Relaxed structures from a DFT study of interstitial H in amorphous In-Ga-Zn oxide (In:Ga:Zn = 1:3:6)

They can include metastable forms and reference structures, such as a clean host or a free molecule. Learned potentials proposed many of the starting structures, and made any amorphous part.

A periodic cell (Ga21HIn7O84Zn42, charge -1), relaxed in r2SCAN:
155
Lattice="12.3828 0 0 0 12.3828 0 0 0 12.3828" pbc="T T T"
Zn 0.274 3.845 0.216
O 10.68 3.897 0.266
O 0.26 1.953 0.379
O 3.849 3.043 0.541
O 0.631 7.556 0.634
O 2.933 5.524 0.712
O 11.722 9.917 0.704
Ga 5.08 1.732 0.816
Ga 1.124 9.349 0.755
Ga 7.744 10.126 0.756
Zn 10.5 8.44 0.859
Zn 11.264 11.789 0.893
O 9.885 6.672 1.019
O 2.463 0.055 1.146
O 6.873 2.134 1.108
Ga 5.45 8.74 1.21
O 9.969 0.776 1.276
Zn 7.466 3.939 1.33
Zn 4.654 6.093 1.316
Zn 8.062 0.564 1.4
Ga 1.181 1.223 1.744
O 7.23 8.378 1.759
Zn 2.478 4.132 1.992
O 0.313 4.908 2.022
Zn 8.224 6.555 2.031
O 6.221 5.254 2.145
Zn 10.777 4.345 2.154
Ga 0.397 6.725 2.248
O 7.819 11.191 2.247
O 1.963 9.715 2.288
O 4.814 10.19 2.419
O 12.325 0.049 2.495
Zn 3.764 11.794 2.496
O 4.752 1.177 2.566
O 8.879 4.425 2.609
O 4.707 7.6 2.587
O 1.832 2.526 2.94
O 11.453 7.747 3.127
Zn 10.625 0.888 3.202
Zn 3.307 8.757 3.347
Zn 1.097 11.125 3.339
Zn 6.491 1.561 3.497
O 1.701 7.145 3.499
Zn 6.396 10.731 3.467
O 8.446 1.524 3.623
O 10.995 2.875 3.612
O 3.608 4.53 3.606
Zn 6.437 7.75 3.731
Zn 3.702 2.332 3.779
Ga 5.465 4.79 3.75
Ga 9.152 3.187 3.978
O 8.35 7.022 3.962
O 2.616 12.069 4.076
Ga 10.118 7.415 4.331
Zn 0.433 3.014 4.365
O 5.739 3.122 4.432
Zn 2.298 5.664 4.522
Zn 0.551 8.384 4.491
O 6.436 12.32 4.632
O 10.188 12.066 4.675
O 0.267 10.223 4.782
O 6.578 9.326 4.861
O 6.014 6.057 4.983
Zn 8.33 12.306 5.056
O 3.231 9.112 5.252
Ga 10.983 10.613 5.342
O 10.337 5.926 5.371
O 10.01 8.968 5.391
O 8.492 3.77 5.519
Ga 2.213 0.589 5.575
O 0.607 1.471 5.55
O 1.094 4.465 5.596
O 3.78 1.629 5.664
In 8.082 5.795 5.815
Zn 4.975 9.498 5.961
Zn 5.299 0.324 6.114
Zn 8.147 9.295 6.054
Zn 5.085 3.051 6.28
O 2.915 6.305 6.268
O 0.314 7.726 6.354
Zn 4.835 6.252 6.497
In 11.89 5.618 6.723
O 8.417 11.181 6.74
In 2.331 8.22 6.909
O 7.884 7.579 7.073
O 5.24 11.063 7.15
O 6.336 1.798 7.164
Zn 12.262 2.072 7.185
Zn 8.008 2.917 7.16
Ga 2.38 4.652 7.189
Zn 11.07 8.543 7.243
O 11.285 10.505 7.206
O 4.953 8.001 7.315
O 2.199 12.311 7.34
O 4.322 4.432 7.364
O 7.474 4.832 7.709
O 11.389 3.692 7.824
Zn 0.656 11.128 7.759
Zn 9.99 12.047 7.894
O 9.279 1.664 7.985
O 10.608 6.81 8.049
O 1.781 2.989 8.102
Zn 7.031 11.063 8.093
O 1.135 5.631 8.198
Ga 6.504 7.936 8.318
O 2.127 9.769 8.321
O 11.954 0.451 8.357
Zn 3.76 11.217 8.373
Ga 2.513 1.392 8.547
Zn 8.833 5.981 8.679
O 4.204 0.918 8.8
Zn 5.72 4.702 8.944
Ga 5.885 1.525 8.962
Ga 10.123 2.825 9.123
O 7.204 9.417 9.145
In 0.416 4.197 9.511
O 6.17 6.583 9.539
O 9.328 11.304 9.58
O 6.704 12.357 9.63
Zn 11.541 7.225 9.69
O 9.363 4.374 9.797
H 4.536 8.483 9.818
O 11.181 9.048 9.803
O 6.243 3.038 9.86
O 1.767 0.802 10.152
Ga 12.306 0.841 10.156
O 11.63 2.554 10.242
Zn 2.801 9.238 10.17
In 9.058 9.256 10.156
O 4.093 10.871 10.312
O 4.289 5.123 10.383
O 8.832 7.097 10.413
Ga 8.447 0.164 10.545
Ga 4.397 7.018 10.534
O 2.551 7.395 10.66
O 9.086 1.848 10.834
Zn 7.844 3.41 10.797
O 11.913 5.795 10.8
Zn 11.982 10.263 10.984
O 1.603 4.237 11.235
Ga 5.794 11.431 11.204
Zn 7.076 6.632 11.328
O 11.573 12.085 11.327
O 1.604 10.176 11.52
In 9.882 5.527 11.615
In 2.823 12.059 11.557
Ga 3.402 4.292 11.691
Zn 1.381 6.337 11.679
O 4.803 0.427 11.956
O 7.785 4.926 12.046
O 7.588 11.891 12.023
O 5.36 7.221 12.212
O 9.174 9.486 12.221
O 6.056 9.899 12.244
Zn 10.578 1.993 12.266

A periodic cell (Ga21HIn7O84Zn42, charge -1), relaxed in HSE06:
155
Lattice="12.3828 0 0 0 12.3828 0 0 0 12.3828" pbc="T T T"
Zn 0.266 3.839 0.194
O 10.676 3.893 0.259
O 0.259 1.951 0.381
O 3.852 3.046 0.53
O 0.635 7.558 0.641
O 2.942 5.521 0.705
O 11.719 9.918 0.711
Ga 5.069 1.73 0.823
Zn 10.483 8.45 0.841
Ga 1.119 9.348 0.76
Ga 7.734 10.129 0.755
Zn 11.282 11.804 0.895
O 9.875 6.682 0.992
O 2.454 0.056 1.138
O 6.857 2.128 1.144
Ga 5.455 8.747 1.214
O 9.969 0.778 1.279
Zn 7.458 3.94 1.33
Zn 4.659 6.108 1.31
Zn 8.065 0.56 1.385
Ga 1.184 1.228 1.743
O 7.231 8.383 1.762
Zn 2.489 4.138 1.994
O 0.32 4.903 2.001
Zn 8.242 6.552 2.037
Zn 10.789 4.31 2.148
O 6.212 5.248 2.148
Ga 0.398 6.714 2.243
O 7.814 11.192 2.238
O 1.956 9.719 2.287
O 4.81 10.195 2.413
O 12.329 0.061 2.495
Zn 3.749 11.798 2.501
O 4.739 1.173 2.566
O 8.887 4.419 2.6
O 4.708 7.61 2.58
O 1.834 2.526 2.938
O 11.443 7.703 3.135
Zn 10.618 0.889 3.206
Zn 3.308 8.768 3.341
Zn 1.089 11.129 3.346
Zn 6.49 1.568 3.496
O 1.694 7.138 3.493
Zn 6.394 10.732 3.46
O 8.452 1.533 3.639
O 10.995 2.88 3.623
O 3.603 4.544 3.607
Ga 5.458 4.792 3.75
Zn 6.438 7.748 3.728
Zn 3.706 2.333 3.781
Ga 9.152 3.195 3.977
O 8.352 7.009 3.966
O 2.606 12.066 4.089
Ga 10.115 7.397 4.343
Zn 0.443 3.011 4.37
O 5.718 3.124 4.426
Zn 2.3 5.677 4.537
Zn 0.527 8.37 4.472
O 6.44 12.323 4.623
O 10.187 12.053 4.669
O 0.249 10.207 4.765
O 6.576 9.326 4.853
O 6.011 6.05 4.982
Zn 8.332 12.311 5.058
O 3.245 9.103 5.253
Ga 10.979 10.606 5.339
O 10.331 5.927 5.4
O 10.012 8.959 5.385
O 8.475 3.782 5.505
Ga 2.216 0.594 5.582
O 0.62 1.483 5.564
O 1.095 4.473 5.608
O 3.782 1.622 5.662
In 8.072 5.795 5.818
Zn 8.146 9.289 6.042
Zn 4.986 9.492 5.977
Zn 5.313 0.323 6.111
Zn 5.074 3.044 6.281
O 2.906 6.319 6.286
O 0.316 7.717 6.341
Zn 4.826 6.26 6.492
In 11.891 5.615 6.731
O 8.416 11.175 6.738
In 2.315 8.233 6.883
O 7.891 7.573 7.066
O 6.335 1.804 7.167
Zn 12.278 2.073 7.204
Zn 8.012 2.925 7.154
Ga 2.374 4.657 7.195
Zn 11.071 8.533 7.214
O 11.291 10.502 7.197
O 5.245 11.068 7.155
O 4.981 7.997 7.317
O 2.201 12.318 7.346
O 4.311 4.436 7.355
O 7.487 4.839 7.705
O 11.399 3.7 7.83
Zn 0.658 11.132 7.758
Zn 9.991 12.039 7.9
O 9.293 1.68 7.979
O 10.621 6.812 8.047
O 1.783 2.987 8.116
Zn 7.039 11.055 8.104
O 1.127 5.624 8.2
Ga 6.521 7.922 8.319
O 2.126 9.757 8.305
O 11.961 0.448 8.368
Zn 3.768 11.227 8.378
Ga 2.51 1.391 8.559
Zn 8.845 5.978 8.681
O 4.201 0.929 8.803
Zn 5.709 4.7 8.946
Ga 5.882 1.524 8.959
Ga 10.137 2.829 9.12
O 7.228 9.399 9.137
In 0.415 4.207 9.513
O 6.18 6.576 9.538
O 9.309 11.302 9.578
O 6.696 12.36 9.634
Zn 11.518 7.226 9.696
O 6.251 3.036 9.847
O 9.375 4.369 9.799
H 4.553 8.479 9.804
O 11.166 9.049 9.836
O 1.771 0.791 10.16
Ga 12.313 0.845 10.162
O 11.642 2.557 10.232
Zn 2.791 9.238 10.161
In 9.058 9.256 10.161
O 4.086 10.876 10.319
O 4.294 5.131 10.393
O 8.848 7.093 10.414
Ga 8.438 0.163 10.543
Ga 4.404 7.023 10.542
O 2.565 7.401 10.67
O 9.087 1.84 10.829
Zn 7.853 3.41 10.779
O 11.912 5.795 10.803
Zn 11.979 10.266 11.006
O 1.605 4.243 11.226
Ga 5.786 11.439 11.213
Zn 7.082 6.618 11.32
O 11.568 12.094 11.325
O 1.602 10.176 11.529
In 9.883 5.519 11.616
In 2.821 12.052 11.561
Ga 3.399 4.295 11.689
Zn 1.391 6.346 11.683
O 4.793 0.426 11.964
O 7.793 4.915 12.042
O 7.579 11.897 12.017
O 5.37 7.232 12.209
O 9.156 9.495 12.214
O 6.051 9.909 12.249
Zn 10.574 1.988 12.262

A periodic cell (Ga21HIn7O84Zn42, charge +1), relaxed in r2SCAN:
155
Lattice="12.3828 0 0 0 12.3828 0 0 0 12.3828" pbc="T T T"
Zn 0.246 3.861 0.131
O 0.277 1.959 0.296
O 10.664 3.896 0.264
O 0.718 7.536 0.541
O 3.722 2.887 0.568
O 2.997 5.486 0.645
Ga 1.077 9.344 0.731
O 11.673 9.902 0.697
Ga 5.05 1.671 0.849
Zn 10.428 8.449 0.83
Ga 7.714 10.103 0.763
Zn 11.207 11.788 0.897
O 9.863 6.68 1.015
O 6.831 2.12 1.166
O 2.412 12.372 1.203
O 9.924 0.792 1.272
Zn 7.474 3.923 1.326
Ga 5.42 8.759 1.256
Zn 8.023 0.538 1.362
Zn 4.664 6.071 1.359
Ga 1.171 1.268 1.696
O 7.207 8.377 1.775
O 0.341 4.902 1.942
Zn 2.403 4.169 1.992
Zn 8.205 6.51 2.055
Zn 10.795 4.319 2.152
O 6.256 5.268 2.16
Ga 0.422 6.72 2.162
O 7.787 11.186 2.239
O 1.882 9.642 2.297
O 12.285 0.107 2.456
O 4.765 10.182 2.472
O 4.73 1.157 2.61
O 8.884 4.435 2.61
O 4.682 7.597 2.595
Zn 3.757 11.813 2.589
O 1.806 2.525 2.942
O 11.498 7.731 3.115
Zn 1.111 11.19 3.122
Zn 10.579 0.936 3.184
O 1.737 7.08 3.427
Zn 3.283 8.752 3.367
Zn 6.513 1.578 3.494
Zn 6.384 10.736 3.482
O 10.995 2.908 3.624
O 3.628 4.523 3.556
O 8.477 1.556 3.692
Zn 6.433 7.768 3.732
Zn 3.704 2.392 3.76
Ga 5.488 4.801 3.762
Ga 9.155 3.237 4.018
O 8.351 7.054 3.973
O 2.55 11.947 4.168
Ga 10.131 7.416 4.302
Zn 0.425 2.988 4.385
O 5.756 3.134 4.437
Zn 2.307 5.623 4.501
Zn 0.57 8.225 4.474
O 10.205 12.03 4.603
O 6.455 12.33 4.621
O 0.293 10.196 4.7
O 6.512 9.329 4.889
O 6.007 6.084 4.993
Zn 8.352 12.337 5.051
O 3.09 9.139 5.283
H 1.045 10.381 5.29
O 10.341 5.943 5.36
O 10.034 8.972 5.378
Ga 10.931 10.625 5.382
Ga 2.212 0.618 5.593
O 0.584 1.45 5.574
O 3.775 1.637 5.631
O 8.483 3.824 5.555
O 1.098 4.453 5.595
In 8.072 5.841 5.827
Zn 4.875 9.527 5.946
Zn 8.13 9.31 6.018
Zn 5.302 0.334 6.082
O 2.919 6.289 6.231
Zn 5.076 3.055 6.272
O 0.322 7.753 6.345
Zn 4.828 6.27 6.502
In 11.886 5.618 6.709
O 8.461 11.184 6.72
In 2.345 8.154 6.992
O 7.819 7.626 7.075
O 5.231 11.078 7.13
O 6.322 1.797 7.156
Zn 12.266 2.07 7.214
Zn 7.985 2.927 7.164
Ga 2.382 4.643 7.176
O 11.362 10.523 7.18
Zn 11.09 8.557 7.27
O 4.325 4.441 7.365
O 4.824 8.04 7.375
O 2.209 12.33 7.367
O 7.437 4.889 7.744
O 11.392 3.71 7.812
Zn 0.665 11.19 7.907
Zn 10.006 12.091 7.916
O 9.286 1.683 7.967
O 10.599 6.817 8.035
O 1.779 2.994 8.113
Zn 7.043 11.085 8.053
O 1.157 5.667 8.176
Ga 6.44 7.989 8.295
O 2.087 9.766 8.337
O 11.954 0.461 8.427
Zn 3.781 11.257 8.382
Ga 2.513 1.406 8.588
Zn 8.852 5.974 8.671
O 4.196 0.912 8.867
Zn 5.737 4.671 8.909
Ga 5.887 1.512 8.954
Ga 10.125 2.832 9.121
O 7.118 9.454 9.159
In 0.398 4.233 9.475
O 5.991 6.708 9.577
O 9.305 11.304 9.555
O 6.691 12.339 9.618
Zn 11.471 7.241 9.71
O 6.298 3.022 9.822
O 9.379 4.387 9.796
O 11.132 9.069 9.758
In 8.998 9.27 10.123
O 1.774 0.783 10.189
Ga 12.317 0.887 10.24
O 11.633 2.594 10.24
Zn 2.699 9.305 10.168
O 4.084 10.777 10.307
O 4.343 4.914 10.424
O 8.796 7.104 10.383
Ga 8.43 0.163 10.535
O 2.791 7.447 10.525
Ga 4.446 6.737 10.666
O 9.084 1.844 10.819
Zn 7.858 3.419 10.793
O 11.934 5.828 10.794
Zn 11.883 10.289 10.973
O 1.61 4.297 11.187
Ga 5.793 11.393 11.19
O 11.513 12.105 11.343
Zn 7.111 6.671 11.352
O 1.542 10.192 11.511
In 9.883 5.529 11.618
Zn 1.512 6.358 11.59
In 2.824 12.033 11.595
Ga 3.38 4.133 11.711
O 4.79 0.364 11.979
O 7.781 4.931 12.043
O 7.568 11.871 12.005
O 5.383 7.195 12.228
O 9.124 9.48 12.186
Zn 10.54 1.996 12.264
O 6.019 9.876 12.261

A periodic cell (Ga21HIn7O84Zn42, charge +1), relaxed in HSE06:
155
Lattice="12.3828 0 0 0 12.3828 0 0 0 12.3828" pbc="T T T"
Zn 0.24 3.86 0.117
O 0.279 1.962 0.297
O 10.662 3.893 0.26
O 0.725 7.533 0.55
O 3.73 2.898 0.564
O 3.007 5.487 0.637
Ga 1.071 9.339 0.735
O 11.672 9.9 0.704
Zn 10.407 8.459 0.817
Ga 7.702 10.106 0.76
Ga 5.039 1.67 0.859
Zn 11.22 11.801 0.894
O 9.847 6.688 0.991
O 6.816 2.114 1.195
O 2.402 12.375 1.195
Zn 8.028 0.536 1.347
O 9.924 0.797 1.272
Zn 7.466 3.922 1.326
Zn 4.673 6.089 1.349
Ga 5.425 8.769 1.261
Ga 1.172 1.274 1.694
O 7.205 8.386 1.779
O 0.348 4.898 1.931
Zn 2.415 4.175 1.992
Zn 10.803 4.29 2.148
Zn 8.219 6.499 2.063
O 6.251 5.265 2.165
Ga 0.426 6.71 2.16
O 7.783 11.188 2.227
O 1.873 9.648 2.295
O 12.286 0.117 2.451
O 4.761 10.191 2.467
O 4.718 1.154 2.611
O 8.89 4.426 2.604
O 4.681 7.609 2.585
Zn 3.741 11.817 2.593
O 1.808 2.525 2.94
O 11.488 7.692 3.119
Zn 1.099 11.194 3.124
Zn 10.57 0.938 3.186
O 1.729 7.074 3.428
Zn 3.283 8.767 3.359
Zn 6.511 1.585 3.496
Zn 6.384 10.739 3.474
O 10.994 2.913 3.635
O 3.623 4.536 3.56
O 8.482 1.565 3.708
Zn 6.436 7.769 3.727
Zn 3.706 2.394 3.761
Ga 5.48 4.804 3.761
Ga 9.155 3.243 4.02
O 8.355 7.041 3.977
O 2.534 11.94 4.179
Ga 10.129 7.397 4.314
Zn 0.433 2.987 4.389
O 5.734 3.138 4.431
Zn 2.311 5.636 4.52
Zn 0.551 8.217 4.46
O 10.206 12.017 4.598
O 6.46 12.333 4.613
O 0.283 10.186 4.693
O 6.515 9.33 4.879
O 6.003 6.079 4.992
Zn 8.355 12.342 5.053
O 3.108 9.136 5.282
H 1.04 10.374 5.266
O 10.339 5.942 5.386
O 10.039 8.965 5.37
Ga 10.927 10.619 5.381
O 8.467 3.837 5.544
Ga 2.215 0.617 5.599
O 0.598 1.462 5.587
O 3.776 1.625 5.627
O 1.099 4.46 5.608
In 8.06 5.841 5.829
Zn 8.131 9.304 6.006
Zn 4.893 9.522 5.963
Zn 5.317 0.332 6.08
Zn 5.063 3.046 6.272
O 2.91 6.301 6.254
O 0.33 7.745 6.333
Zn 4.82 6.276 6.499
In 11.888 5.612 6.718
O 8.463 11.178 6.716
In 2.337 8.17 6.966
O 7.825 7.618 7.062
O 5.239 11.082 7.137
O 6.321 1.804 7.158
Zn 12.279 2.071 7.23
Zn 7.989 2.936 7.16
Ga 2.374 4.647 7.185
Zn 11.095 8.544 7.24
O 11.369 10.516 7.17
O 4.313 4.442 7.356
O 4.85 8.037 7.374
O 2.211 12.336 7.374
O 7.446 4.899 7.741
O 11.401 3.715 7.822
Zn 0.669 11.188 7.897
Zn 10.005 12.088 7.923
O 9.297 1.698 7.963
O 10.61 6.817 8.031
O 1.781 2.993 8.128
Zn 7.054 11.078 8.067
O 1.146 5.656 8.181
Ga 6.458 7.974 8.292
O 2.086 9.751 8.326
O 11.959 0.456 8.432
Zn 3.793 11.274 8.389
Ga 2.508 1.405 8.599
Zn 8.865 5.968 8.675
O 4.193 0.928 8.867
Zn 5.73 4.668 8.905
Ga 5.885 1.512 8.951
Ga 10.137 2.834 9.119
O 7.145 9.433 9.149
In 0.395 4.24 9.483
O 5.994 6.703 9.574
O 9.282 11.303 9.551
O 6.681 12.342 9.623
Zn 11.453 7.239 9.711
O 6.303 3.022 9.808
O 9.388 4.381 9.799
O 11.118 9.069 9.79
In 9.002 9.269 10.128
O 1.775 0.769 10.194
Ga 12.322 0.885 10.24
O 11.644 2.591 10.23
Zn 2.694 9.309 10.162
O 4.076 10.789 10.315
O 4.348 4.918 10.432
O 8.809 7.1 10.383
Ga 8.42 0.162 10.533
O 2.81 7.454 10.532
Ga 4.456 6.737 10.67
O 9.084 1.835 10.815
Zn 7.865 3.415 10.777
O 11.926 5.826 10.796
Zn 11.883 10.286 10.996
O 1.611 4.305 11.183
Ga 5.783 11.407 11.202
Zn 7.119 6.656 11.342
O 11.512 12.109 11.339
O 1.544 10.187 11.521
In 9.883 5.519 11.621
Zn 1.527 6.365 11.594
In 2.818 12.027 11.601
Ga 3.377 4.138 11.709
O 4.775 0.367 11.988
O 7.787 4.918 12.038
O 7.556 11.878 11.998
O 5.396 7.202 12.22
O 9.107 9.491 12.179
Zn 10.54 1.993 12.259
O 6.01 9.886 12.264

A periodic cell (Ga21HIn7O84Zn42, charge +1), relaxed in r2SCAN:
155
Lattice="12.3828 0 0 0 12.3828 0 0 0 12.3828" pbc="T T T"
Zn 0.261 3.867 0.138
O 10.676 3.909 0.245
O 0.243 1.984 0.368
O 3.884 2.916 0.641
O 2.996 5.472 0.647
O 0.785 7.593 0.595
O 11.717 9.929 0.744
Ga 7.75 10.061 0.738
Ga 1.13 9.414 0.762
Ga 5.083 1.584 0.88
Zn 10.474 8.466 0.862
Zn 11.242 11.818 0.925
O 9.889 6.69 0.998
O 2.402 0.051 1.06
Ga 5.444 8.736 1.202
Zn 8.076 0.478 1.324
O 9.948 0.825 1.306
Zn 7.484 3.919 1.349
Zn 4.675 6.049 1.349
O 6.815 2.056 1.456
Ga 1.176 1.246 1.718
O 7.229 8.341 1.735
O 0.358 4.947 1.944
Zn 2.362 4.236 2.038
Zn 10.822 4.32 2.124
Zn 8.248 6.51 2.056
O 6.242 5.234 2.179
Ga 0.385 6.763 2.185
O 7.861 11.142 2.214
O 2.01 9.813 2.283
O 4.869 10.197 2.334
Zn 3.453 11.47 2.401
O 12.306 0.105 2.501
O 4.55 0.96 2.6
O 8.919 4.434 2.619
O 4.688 7.592 2.572
O 1.844 2.539 2.928
O 11.426 7.713 3.115
H 5.225 0.541 3.188
Zn 10.606 0.946 3.24
Zn 3.226 8.636 3.354
Zn 6.419 10.741 3.415
Zn 0.96 11.15 3.406
O 1.675 7.171 3.47
Zn 6.83 1.919 3.573
O 3.555 4.619 3.588
O 11.081 2.984 3.652
Zn 6.425 7.785 3.707
Zn 3.655 2.366 3.785
Ga 5.405 4.853 3.769
O 8.677 1.633 3.867
O 8.314 7.032 3.977
Ga 9.307 3.369 4.119
O 2.557 12.007 4.087
Ga 10.096 7.373 4.338
O 6.397 0.111 4.396
Zn 0.5 3.01 4.402
O 5.586 3.124 4.364
Zn 0.48 8.336 4.502
Zn 2.257 5.712 4.551
O 10.17 11.97 4.586
O 6.537 9.375 4.836
O 0.24 10.167 4.821
O 5.95 6.107 5.009
Zn 8.337 12.35 5.032
O 3.209 9.083 5.233
Ga 10.943 10.568 5.343
O 10.29 5.862 5.364
O 9.981 8.916 5.413
O 8.289 3.844 5.504
Ga 2.201 0.552 5.575
O 0.602 1.45 5.556
O 3.756 1.609 5.644
O 1.096 4.481 5.617
In 7.999 5.868 5.852
Zn 4.929 9.518 5.941
Zn 5.334 0.336 5.995
Zn 8.117 9.327 6.009
Zn 5.007 3.045 6.282
O 2.88 6.334 6.288
O 0.265 7.699 6.36
Zn 4.786 6.328 6.531
In 11.861 5.609 6.729
O 8.364 11.229 6.675
In 2.277 8.243 6.897
O 6.295 1.802 7.117
O 7.806 7.644 7.08
O 5.234 11.116 7.078
Zn 12.266 2.069 7.184
Zn 7.961 2.952 7.177
Ga 2.361 4.674 7.2
O 11.239 10.51 7.208
Zn 11.041 8.548 7.265
O 4.309 4.462 7.36
O 4.854 8.082 7.396
O 2.192 12.307 7.353
O 11.38 3.69 7.807
O 7.434 4.899 7.772
Zn 0.612 11.151 7.755
Zn 9.973 12.072 7.868
O 9.24 1.696 7.973
O 1.777 2.996 8.097
O 10.581 6.807 8.058
Zn 7.019 11.08 8.059
O 1.115 5.648 8.219
Ga 6.448 7.997 8.325
O 2.072 9.776 8.307
Zn 3.764 11.245 8.329
O 11.923 0.459 8.36
Ga 2.499 1.397 8.546
Zn 8.851 5.977 8.687
O 4.176 0.906 8.887
Ga 5.873 1.496 8.923
Zn 5.721 4.667 8.912
Ga 10.127 2.829 9.106
O 7.143 9.461 9.171
In 0.416 4.189 9.504
O 9.304 11.301 9.533
O 5.98 6.7 9.584
O 6.69 12.337 9.606
Zn 11.558 7.217 9.682
O 6.312 3.005 9.786
O 9.396 4.389 9.8
O 11.161 9.036 9.805
O 1.74 0.796 10.143
Zn 2.68 9.289 10.131
In 9.033 9.259 10.123
Ga 12.28 0.834 10.166
O 11.626 2.56 10.233
O 4.1 10.761 10.262
O 8.771 7.093 10.402
Ga 8.441 0.165 10.512
O 4.357 4.89 10.451
O 2.785 7.44 10.543
Ga 4.432 6.719 10.663
O 9.078 1.844 10.837
Zn 7.868 3.426 10.758
O 11.98 5.825 10.825
Zn 11.898 10.277 11.007
O 1.645 4.24 11.205
Ga 5.818 11.358 11.157
O 11.509 12.102 11.345
Zn 7.102 6.647 11.364
O 1.563 10.194 11.497
In 2.843 12.048 11.49
In 9.897 5.543 11.609
Zn 1.523 6.357 11.638
Ga 3.411 4.094 11.752
O 4.832 0.338 11.965
O 7.584 11.883 11.995
O 7.778 4.892 12.058
O 5.375 7.176 12.227
O 9.193 9.495 12.181
O 6.094 9.819 12.175
Zn 10.568 1.997 12.261

A periodic cell (Ga21HIn7O84Zn42, charge +1), relaxed in HSE06:
155
Lattice="12.3828 0 0 0 12.3828 0 0 0 12.3828" pbc="T T T"
Zn 0.254 3.865 0.123
O 10.672 3.908 0.244
O 0.244 1.986 0.372
O 3.885 2.916 0.627
O 3.004 5.47 0.642
O 0.791 7.59 0.604
O 11.717 9.926 0.745
Ga 7.736 10.066 0.736
Zn 10.455 8.475 0.846
Ga 1.126 9.408 0.764
Ga 5.077 1.588 0.882
Zn 11.256 11.828 0.924
O 9.875 6.698 0.974
O 2.398 0.055 1.057
Ga 5.446 8.744 1.203
Zn 8.076 0.477 1.317
O 9.947 0.825 1.31
Zn 4.679 6.065 1.342
Zn 7.476 3.924 1.351
O 6.806 2.055 1.455
Ga 1.179 1.251 1.717
O 7.224 8.349 1.738
O 0.363 4.943 1.933
Zn 2.367 4.243 2.043
Zn 10.828 4.295 2.123
Zn 8.262 6.512 2.061
O 6.232 5.231 2.182
Ga 0.388 6.753 2.183
O 7.853 11.144 2.205
O 2.006 9.815 2.277
O 4.864 10.205 2.322
Zn 3.444 11.475 2.407
O 12.311 0.113 2.498
O 4.552 0.962 2.601
O 8.922 4.429 2.617
O 4.686 7.604 2.564
O 1.845 2.539 2.928
O 11.418 7.671 3.119
H 5.221 0.54 3.187
Zn 10.6 0.945 3.241
Zn 3.217 8.636 3.352
Zn 6.412 10.739 3.407
Zn 0.96 11.153 3.406
O 1.67 7.165 3.469
Zn 6.821 1.911 3.57
O 3.554 4.628 3.592
O 11.076 2.986 3.661
Zn 6.425 7.783 3.703
Zn 3.657 2.365 3.785
Ga 5.401 4.852 3.768
O 8.67 1.641 3.879
O 8.316 7.021 3.979
Ga 9.302 3.369 4.116
O 2.549 12.005 4.1
Ga 10.092 7.359 4.347
O 6.392 0.109 4.39
Zn 0.501 3.009 4.407
O 5.584 3.129 4.363
Zn 0.455 8.322 4.487
Zn 2.261 5.72 4.566
O 10.166 11.965 4.583
O 6.534 9.373 4.828
O 0.216 10.153 4.792
O 5.949 6.099 5.008
Zn 8.336 12.352 5.035
O 3.219 9.071 5.236
Ga 10.937 10.567 5.338
O 10.29 5.868 5.388
O 9.983 8.913 5.404
O 8.3 3.855 5.505
Ga 2.205 0.559 5.582
O 0.615 1.462 5.57
O 3.758 1.606 5.639
O 1.096 4.488 5.627
In 7.991 5.865 5.851
Zn 5.343 0.336 5.997
Zn 8.116 9.321 5.996
Zn 4.939 9.51 5.955
Zn 5.002 3.04 6.281
O 2.872 6.345 6.307
O 0.268 7.692 6.348
Zn 4.779 6.332 6.525
In 11.862 5.607 6.736
O 8.363 11.221 6.674
In 2.261 8.253 6.875
O 6.296 1.806 7.119
O 7.813 7.633 7.067
O 5.239 11.118 7.083
Zn 12.282 2.071 7.205
Zn 7.966 2.956 7.174
Ga 2.354 4.677 7.206
Zn 11.04 8.539 7.234
O 11.246 10.509 7.196
O 4.298 4.463 7.353
O 4.884 8.076 7.396
O 2.195 12.315 7.359
O 11.391 3.697 7.815
O 7.441 4.906 7.767
Zn 0.617 11.152 7.758
Zn 9.977 12.064 7.879
O 9.255 1.709 7.972
O 1.778 2.995 8.111
O 10.592 6.809 8.054
Zn 7.026 11.072 8.07
O 1.108 5.641 8.22
Ga 6.469 7.98 8.322
O 2.067 9.76 8.296
Zn 3.776 11.263 8.335
O 11.933 0.456 8.374
Ga 2.497 1.398 8.559
Zn 8.864 5.971 8.689
O 4.176 0.922 8.88
Ga 5.873 1.497 8.921
Zn 5.715 4.663 8.908
Ga 10.141 2.833 9.106
O 7.168 9.441 9.16
In 0.415 4.2 9.507
O 9.287 11.301 9.536
O 5.984 6.695 9.584
O 6.682 12.34 9.611
Zn 11.536 7.219 9.685
O 6.318 3.005 9.774
O 9.405 4.383 9.803
O 11.145 9.038 9.834
Zn 2.677 9.293 10.125
In 9.034 9.259 10.13
O 1.747 0.789 10.153
Ga 12.29 0.841 10.175
O 11.639 2.564 10.225
O 4.091 10.775 10.268
O 8.786 7.089 10.401
Ga 8.432 0.165 10.513
O 4.359 4.894 10.459
O 2.803 7.447 10.548
Zn 7.876 3.42 10.747
Ga 4.441 6.719 10.667
O 9.081 1.836 10.835
O 11.972 5.825 10.825
Zn 11.899 10.278 11.024
O 1.644 4.249 11.201
Ga 5.809 11.371 11.168
O 11.516 12.109 11.344
Zn 7.109 6.633 11.353
O 1.567 10.191 11.505
In 2.839 12.044 11.499
In 9.895 5.533 11.61
Zn 1.535 6.364 11.638
Ga 3.406 4.099 11.75
O 4.82 0.34 11.973
O 7.572 11.892 11.99
O 7.784 4.883 12.054
O 5.384 7.184 12.221
O 9.173 9.504 12.177
O 6.087 9.83 12.176
Zn 10.566 1.994 12.262
